Relaxed point defects in ZnAl2GeN4 (I-42m)

Each is one defect in a periodic cell, named by the atoms that it adds and removes. Nearby atoms may have rearranged, and its site needn't be the most stable one. Unless it was free, the lattice is the bulk crystal's, which may come from another functional.

Ni in place of one Ge atom (Al20Ge9N40NiZn10, charge +2), relaxed in HSE06:
80
Lattice="-4.4616 0 8.7248 -8.9233 4.4616 0 -6.6925 -6.6925 -4.3624" pbc="T T T"
N -7.887 -5.49 -3.242
N -9.968 -3.419 -3.227
Al -11.155 -4.461 -2.192
Al -6.741 -4.44 -2.2
Al -13.366 -2.28 -2.191
Al -8.929 -2.225 -2.187
Al -11.156 -0.003 -2.174
N -7.737 1.187 -1.15
N -10.113 -5.641 -1.139
N -12.194 -3.279 -1.136
N -7.74 -3.271 -1.14
N -14.609 -1.222 -1.103
N -10.11 -1.186 -1.142
N -5.646 -1.192 -1.145
N -12.199 1.183 -1.13
Zn -8.941 -4.44 -0.036
Ni -15.619 -2.221 -0.003
Ge -11.142 -2.231 -0.003
Ge -6.689 -2.225 0
Zn -13.36 0.021 0.03
Zn -8.918 -0.002 0.001
Zn -4.464 0 -0.005
Ge -11.147 2.239 0.007
Ge -6.695 2.218 -0.004
N -10.099 -3.285 1.137
N -5.634 -3.269 1.138
N -14.62 -3.222 1.091
N -16.617 -1.23 1.101
N -12.18 -1.177 1.137
N -7.732 -1.191 1.145
N -5.65 1.187 1.143
N -7.736 3.274 1.139
N -3.254 -1.175 1.16
N -10.1 1.211 1.166
Al -11.156 -4.465 2.164
Al -17.874 -2.281 2.187
Al -13.358 -2.176 2.184
Al -8.914 -2.239 2.176
Al -4.451 -2.22 2.187
Al -15.564 0.023 2.192
Al -11.135 0.005 2.19
Al -6.687 -0.012 2.178
Al -2.247 0.056 2.163
Al -8.872 2.21 2.174
N -9.957 -5.513 3.192
N -16.808 -3.42 3.214
N -12.356 -3.412 3.182
N -7.878 -3.45 3.204
N -9.96 -1.058 3.213
N -14.42 -1.038 3.22
N -5.504 -1.047 3.217
N -12.334 1.046 3.221
N -7.874 1.035 3.227
N -9.925 3.464 3.26
Ge -13.4 -4.447 4.333
Zn -6.675 2.21 4.328
Ge -8.924 -4.48 4.358
Zn -15.618 -2.231 4.363
Zn -11.152 -2.235 4.356
Zn -6.692 -2.237 4.36
Ge -13.378 0.003 4.378
Ge -8.924 -0.017 4.36
Ge -4.471 -0.001 4.355
Zn -11.175 2.212 4.39
N -9.968 -3.445 5.511
N -16.82 -1.054 5.525
N -12.337 -1.054 5.502
N -7.886 -1.059 5.502
N -14.437 1.035 5.507
N -9.977 1.035 5.49
N -5.517 1.046 5.498
N -12.352 3.411 5.495
Al -8.925 -2.239 6.545
Al -11.158 -0.012 6.543
Al -6.705 -0.005 6.532
Al -13.4 2.222 6.545
Al -8.978 2.208 6.541
N -7.75 1.206 7.547
N -5.658 -1.186 7.575
Zn -4.468 -0.004 8.711

Ni in place of one Ge atom (Al20Ge9N40NiZn10, charge +1, atomic moments summing to 0.9 μB), loosely relaxed in HSE06:
80
Lattice="-4.4616 0 8.7248 -8.9233 4.4616 0 -6.6925 -6.6925 -4.3624" pbc="T T T"
N -7.887 -5.498 -3.252
N -9.966 -3.42 -3.218
Al -11.153 -4.462 -2.181
Al -6.728 -4.455 -2.212
Al -13.378 -2.268 -2.205
Al -8.92 -2.233 -2.181
Al -11.153 -0.005 -2.179
N -14.618 -1.23 -1.179
N -7.736 1.185 -1.151
N -10.105 -5.647 -1.139
N -12.202 -3.277 -1.138
N -7.733 -3.282 -1.138
N -10.11 -1.192 -1.145
N -5.647 -1.19 -1.147
N -12.213 1.172 -1.141
Zn -8.902 -4.481 -0.007
Zn -13.405 -4.446 -0.009
Ni -15.616 -2.23 -0.004
Ge -11.143 -2.237 -0.003
Ge -6.689 -2.228 -0.001
Zn -13.4 -0.02 0.001
Zn -8.92 -0.004 -0.004
Zn -4.464 -0.001 -0.004
Ge -11.158 2.227 -0.006
Ge -6.692 2.213 -0.001
N -10.094 -3.291 1.137
N -5.641 -3.281 1.137
N -12.193 -1.189 1.135
N -7.732 -1.19 1.145
N -3.267 -1.187 1.146
N -10.111 1.195 1.146
N -5.645 1.184 1.148
N -7.735 3.269 1.123
N -14.618 -3.222 1.173
N -16.609 -1.234 1.175
Al -11.155 -4.463 2.171
Al -17.855 -2.267 2.201
Al -13.371 -2.193 2.2
Al -8.917 -2.234 2.177
Al -4.458 -2.227 2.181
Al -15.575 0.009 2.206
Al -11.147 0.001 2.178
Al -6.692 -0.003 2.182
Al -2.241 0.036 2.15
Al -8.895 2.222 2.155
N -9.96 -5.506 3.202
N -16.806 -3.423 3.234
N -12.347 -3.417 3.2
N -7.879 -3.432 3.21
N -14.412 -1.031 3.24
N -9.966 -1.049 3.211
N -5.505 -1.045 3.216
N -7.883 1.048 3.222
N -12.325 1.056 3.221
N -9.926 3.469 3.183
Ge -13.398 -4.452 4.343
Ge -8.923 -4.468 4.358
Zn -15.613 -2.23 4.37
Zn -11.153 -2.231 4.356
Zn -6.692 -2.233 4.36
Ge -13.368 0.012 4.38
Ge -8.927 -0.006 4.357
Ge -4.471 0.004 4.357
Zn -11.139 2.253 4.364
N -9.969 -3.432 5.505
N -7.888 -1.051 5.5
N -16.812 -1.046 5.514
N -12.334 -1.05 5.508
N -14.43 1.042 5.509
N -9.971 1.049 5.493
N -5.521 1.054 5.5
N -12.343 3.422 5.498
Al -8.929 -2.236 6.54
Al -11.153 -0.003 6.541
Al -6.704 -0.004 6.532
Al -13.389 2.228 6.541
Al -8.96 2.223 6.557
N -5.661 -1.193 7.569
N -7.743 1.195 7.562
Zn -4.468 -0.007 8.705

Ni in place of one Ge atom (Al20Ge9N40NiZn10, atomic moments summing to 1.8 μB), relaxed in HSE06:
80
Lattice="-4.4616 0 8.7248 -8.9233 4.4616 0 -6.6925 -6.6925 -4.3624" pbc="T T T"
N -7.892 -5.495 -3.244
N -9.97 -3.417 -3.223
Al -11.154 -4.462 -2.184
Al -6.724 -4.46 -2.199
Al -13.39 -2.261 -2.197
Al -8.927 -2.23 -2.185
Al -11.158 -0.005 -2.181
N -14.611 -1.215 -1.195
N -7.733 1.181 -1.153
N -10.11 -5.648 -1.148
N -12.198 -3.277 -1.148
N -7.742 -3.271 -1.149
N -10.114 -1.189 -1.146
N -5.65 -1.19 -1.146
N -12.211 1.174 -1.138
Zn -13.398 -4.453 0.003
Zn -8.91 -4.474 0.005
Ni -15.616 -2.23 0.015
Ge -11.157 -2.233 -0.002
Ge -6.693 -2.234 -0.004
Zn -13.414 -0.025 0.003
Zn -8.92 -0.006 -0.005
Zn -4.459 -0.005 -0.002
Ge -11.156 2.224 0.001
Ge -6.683 2.218 -0.014
N -10.113 -3.275 1.141
N -5.647 -3.275 1.142
N -12.201 -1.184 1.139
N -7.733 -1.193 1.143
N -3.266 -1.189 1.149
N -10.106 1.186 1.145
N -5.645 1.182 1.142
N -7.727 3.26 1.12
N -14.558 -3.29 1.168
N -16.666 -1.166 1.173
Al -11.155 -4.462 2.177
Al -17.838 -2.23 2.18
Al -13.391 -2.225 2.178
Al -8.924 -2.235 2.179
Al -4.458 -2.229 2.181
Al -15.615 0.001 2.186
Al -11.152 0 2.179
Al -6.688 -0.006 2.179
Al -2.227 0.026 2.165
Al -8.896 2.226 2.164
N -9.971 -5.506 3.22
N -16.802 -3.423 3.216
N -12.34 -3.413 3.213
N -7.883 -3.415 3.227
N -14.419 -1.03 3.224
N -9.967 -1.046 3.215
N -5.501 -1.046 3.217
N -7.876 1.036 3.213
N -12.326 1.056 3.223
N -9.927 3.447 3.167
Ge -13.395 -4.453 4.344
Ge -8.929 -4.464 4.363
Zn -15.616 -2.228 4.354
Zn -11.155 -2.232 4.358
Zn -6.692 -2.23 4.364
Ge -13.378 0.008 4.367
Ge -8.922 -0.003 4.357
Ge -4.458 0.001 4.36
Zn -11.124 2.257 4.365
N -9.972 -3.424 5.512
N -16.811 -1.048 5.51
N -12.34 -1.044 5.506
N -7.884 -1.047 5.507
N -14.429 1.042 5.51
N -9.965 1.043 5.498
N -5.503 1.039 5.505
N -12.335 3.419 5.503
Al -8.928 -2.235 6.543
Al -11.151 -0.003 6.537
Al -6.695 -0.002 6.539
Al -13.383 2.23 6.54
Al -8.922 2.233 6.536
N -5.656 -1.198 7.575
N -7.74 1.181 7.577
Zn -4.467 -0.005 8.718

Ni in place of one Ge atom (Al20Ge9N40NiZn10, charge -2, atomic moments summing to 1.8 μB), relaxed in HSE06:
80
Lattice="-4.4616 0 8.7248 -8.9233 4.4616 0 -6.6925 -6.6925 -4.3624" pbc="T T T"
Zn -15.62 -2.228 -4.341
N -7.896 -5.494 -3.229
N -9.973 -3.42 -3.227
Al -11.157 -4.462 -2.181
Al -6.68 -4.479 -2.183
Al -13.404 -2.212 -2.189
Al -8.929 -2.24 -2.187
Al -11.161 -0.002 -2.188
N -10.117 -5.648 -1.156
N -12.199 -3.274 -1.157
N -7.743 -3.272 -1.157
N -10.118 -1.196 -1.155
N -5.659 -1.193 -1.152
N -14.531 -1.139 -1.249
N -12.193 1.192 -1.155
N -7.737 1.177 -1.15
Zn -8.877 -4.515 0.023
Zn -13.423 -4.421 0.026
Ni -15.588 -2.267 -0.004
Ge -11.168 -2.236 -0.002
Ge -6.694 -2.249 -0.006
Zn -13.434 -0.048 -0.035
Zn -8.925 -0.014 -0.013
Zn -4.469 -0.011 -0.002
Ge -11.159 2.226 -0.002
Ge -6.694 2.225 -0.003
N -10.116 -3.268 1.141
N -5.65 -3.275 1.146
N -12.197 -1.184 1.143
N -7.732 -1.192 1.14
N -3.298 -1.195 1.123
N -10.109 1.16 1.114
N -5.651 1.179 1.143
N -7.73 3.259 1.13
N -16.699 -1.15 1.224
N -14.509 -3.335 1.261
Al -11.152 -4.459 2.185
Al -17.825 -2.214 2.176
Al -13.396 -2.243 2.179
Al -8.926 -2.233 2.178
Al -4.46 -2.237 2.175
Al -15.633 -0.023 2.171
Al -11.16 0.005 2.17
Al -6.693 0 2.184
Al -2.216 -0.015 2.18
Al -8.945 2.246 2.175
N -10.021 3.371 3.111
N -9.984 -5.505 3.238
N -16.811 -3.437 3.225
N -12.318 -3.409 3.238
N -7.878 -3.392 3.232
N -14.416 -1.033 3.228
N -9.964 -1.03 3.21
N -5.5 -1.043 3.218
N -12.342 1.043 3.217
N -7.879 1.042 3.208
Zn -15.615 -2.233 4.332
Zn -11.108 2.28 4.331
Ge -13.385 -4.461 4.351
Ge -8.923 -4.458 4.36
Zn -11.148 -2.221 4.36
Zn -6.69 -2.224 4.366
Ge -13.385 0.01 4.359
Ge -8.921 0.014 4.359
Ge -4.448 0.003 4.364
N -9.963 -3.392 5.488
N -16.779 -1.044 5.479
N -12.348 -1.04 5.507
N -7.878 -1.033 5.51
N -14.423 1.05 5.515
N -9.968 1.039 5.51
N -5.495 1.038 5.507
N -12.34 3.416 5.512
Al -8.923 -2.233 6.54
Al -11.154 0 6.535
Al -6.688 0.008 6.547
Al -13.378 2.238 6.545
Al -8.906 2.241 6.543
N -5.649 -1.189 7.582
N -7.741 1.161 7.6

Ni in place of one Ge atom (Al20Ge9N40NiZn10, charge -4), loosely relaxed in HSE06:
80
Lattice="-4.4616 0 8.7248 -8.9233 4.4616 0 -6.6925 -6.6925 -4.3624" pbc="T T T"
Zn -15.62 -2.222 -4.325
N -7.919 -5.468 -3.248
N -9.983 -3.411 -3.243
Al -6.679 -4.505 -2.166
Al -11.174 -4.443 -2.193
Al -8.938 -2.243 -2.193
Al -11.169 -0.008 -2.185
Al -13.446 -2.217 -2.139
N -10.152 -5.625 -1.167
N -12.179 -3.255 -1.166
N -7.752 -3.272 -1.168
N -10.109 -1.191 -1.154
N -5.667 -1.213 -1.151
N -14.529 -1.125 -1.234
N -7.734 1.175 -1.155
N -12.177 1.19 -1.142
Zn -8.86 -4.544 0.012
Zn -13.517 -4.331 -0.035
Ni -15.621 -2.749 -0.003
Ge -6.694 -2.273 -0.006
Ge -11.165 -2.226 0.004
Zn -13.458 -0.077 -0.024
Zn -8.927 0 -0.002
Zn -4.481 0.011 -0.046
Ge -11.146 2.229 0.018
Ge -6.698 2.235 -0.005
N -10.119 -3.266 1.139
N -7.734 -1.207 1.128
N -3.342 -1.186 1.079
N -10.072 1.183 1.129
N -5.66 1.174 1.139
N -7.722 3.264 1.128
N -5.645 -3.274 1.159
N -16.713 -1.127 1.226
N -12.159 -1.142 1.153
N -14.376 -3.307 1.355
Al -17.795 -2.221 2.133
Al -2.283 0.026 2.13
Al -11.154 -4.462 2.179
Al -13.334 -2.19 2.211
Al -8.923 -2.246 2.178
Al -4.441 -2.239 2.18
Al -15.638 -0.041 2.153
Al -11.129 0.044 2.185
Al -6.688 -0.024 2.177
Al -8.908 2.319 2.282
N -10.162 3.377 2.992
N -9.988 -5.51 3.239
N -16.821 -3.437 3.223
N -7.872 -3.388 3.241
N -5.489 -1.051 3.215
N -14.407 -1.008 3.24
N -9.963 -1.044 3.206
N -7.87 0.972 3.202
N -12.328 1.053 3.233
N -12.278 -3.39 3.26
Ge -13.397 -4.44 4.315
Zn -15.625 -2.225 4.309
Ge -8.925 -4.466 4.361
Zn -11.128 -2.216 4.386
Zn -6.684 -2.227 4.369
Ge -13.375 0.03 4.364
Ge -8.91 -0.022 4.365
Ge -4.459 0.015 4.368
Zn -11.003 2.37 4.405
N -9.957 -3.391 5.498
N -16.777 -1.051 5.478
N -7.861 -1.052 5.529
N -12.357 -1.041 5.513
N -9.964 0.967 5.519
N -5.503 1.048 5.501
N -14.422 1.054 5.529
N -12.366 3.422 5.521
Al -8.933 2.321 6.428
Al -11.157 -0.019 6.539
Al -6.689 0.029 6.547
Al -8.913 -2.249 6.554
Al -13.383 2.249 6.554
N -5.65 -1.178 7.591
N -7.763 1.185 7.572

Ni in place of one Ge atom (Al20Ge9N40NiZn10, charge -3, atomic moments summing to 1.1 μB), loosely relaxed in HSE06:
80
Lattice="-4.4616 0 8.7248 -8.9233 4.4616 0 -6.6925 -6.6925 -4.3624" pbc="T T T"
Zn -6.697 -6.686 -4.332
N -7.904 -5.488 -3.228
N -9.977 -3.416 -3.236
Al -11.158 -4.457 -2.185
Al -6.684 -4.469 -2.185
Al -13.433 -2.219 -2.154
Al -8.939 -2.236 -2.19
Al -11.172 -0.006 -2.188
N -14.502 -1.075 -1.277
N -10.128 -5.642 -1.162
N -12.18 -3.27 -1.164
N -7.754 -3.261 -1.163
N -10.119 -1.189 -1.154
N -5.666 -1.198 -1.15
N -12.183 1.201 -1.151
N -7.739 1.173 -1.149
Ni -15.448 -2.4 -0.117
Zn -8.857 -4.538 0.022
Zn -13.463 -4.375 -0.006
Ge -6.701 -2.258 -0.005
Ge -11.169 -2.233 0
Zn -13.437 -0.044 -0.03
Zn -8.928 -0.012 -0.006
Zn -4.476 -0.013 -0.002
Ge -11.151 2.23 0.01
Ge -6.701 2.229 -0.002
N -10.12 -3.263 1.141
N -12.192 -1.175 1.149
N -7.732 -1.195 1.142
N -3.31 -1.193 1.116
N -10.096 1.163 1.118
N -5.657 1.179 1.145
N -7.73 3.259 1.125
N -5.653 -3.268 1.153
N -16.705 -1.147 1.224
N -14.474 -3.369 1.309
Al -11.152 -4.458 2.182
Al -17.813 -2.205 2.16
Al -13.395 -2.242 2.181
Al -8.926 -2.241 2.181
Al -4.458 -2.237 2.178
Al -15.645 -0.038 2.155
Al -11.153 0.015 2.174
Al -6.691 -0.007 2.187
Al -2.224 -0.012 2.186
Al -8.93 2.278 2.22
N -10.081 3.342 3.089
N -9.992 -5.508 3.242
N -16.819 -3.443 3.223
N -12.309 -3.405 3.246
N -7.874 -3.388 3.241
N -14.416 -1.027 3.227
N -9.962 -1.029 3.21
N -5.495 -1.045 3.222
N -12.349 1.038 3.221
N -7.876 1.019 3.206
Ge -13.385 -4.458 4.345
Zn -15.624 -2.231 4.32
Zn -11.11 2.286 4.341
Ge -8.927 -4.46 4.361
Zn -11.147 -2.215 4.359
Zn -6.692 -2.222 4.369
Ge -13.392 0.009 4.359
Ge -8.92 0.013 4.363
Ge -4.445 0.009 4.368
N -9.963 -3.376 5.482
N -16.78 -1.05 5.473
N -12.352 -1.038 5.508
N -7.877 -1.031 5.518
N -9.97 1.031 5.516
N -5.493 1.039 5.504
N -14.425 1.05 5.52
N -12.347 3.413 5.519
Al -8.922 -2.235 6.545
Al -11.158 -0.003 6.537
Al -6.686 0.018 6.547
Al -8.905 2.243 6.544
Al -13.381 2.239 6.552
N -5.649 -1.184 7.584
N -7.746 1.152 7.611
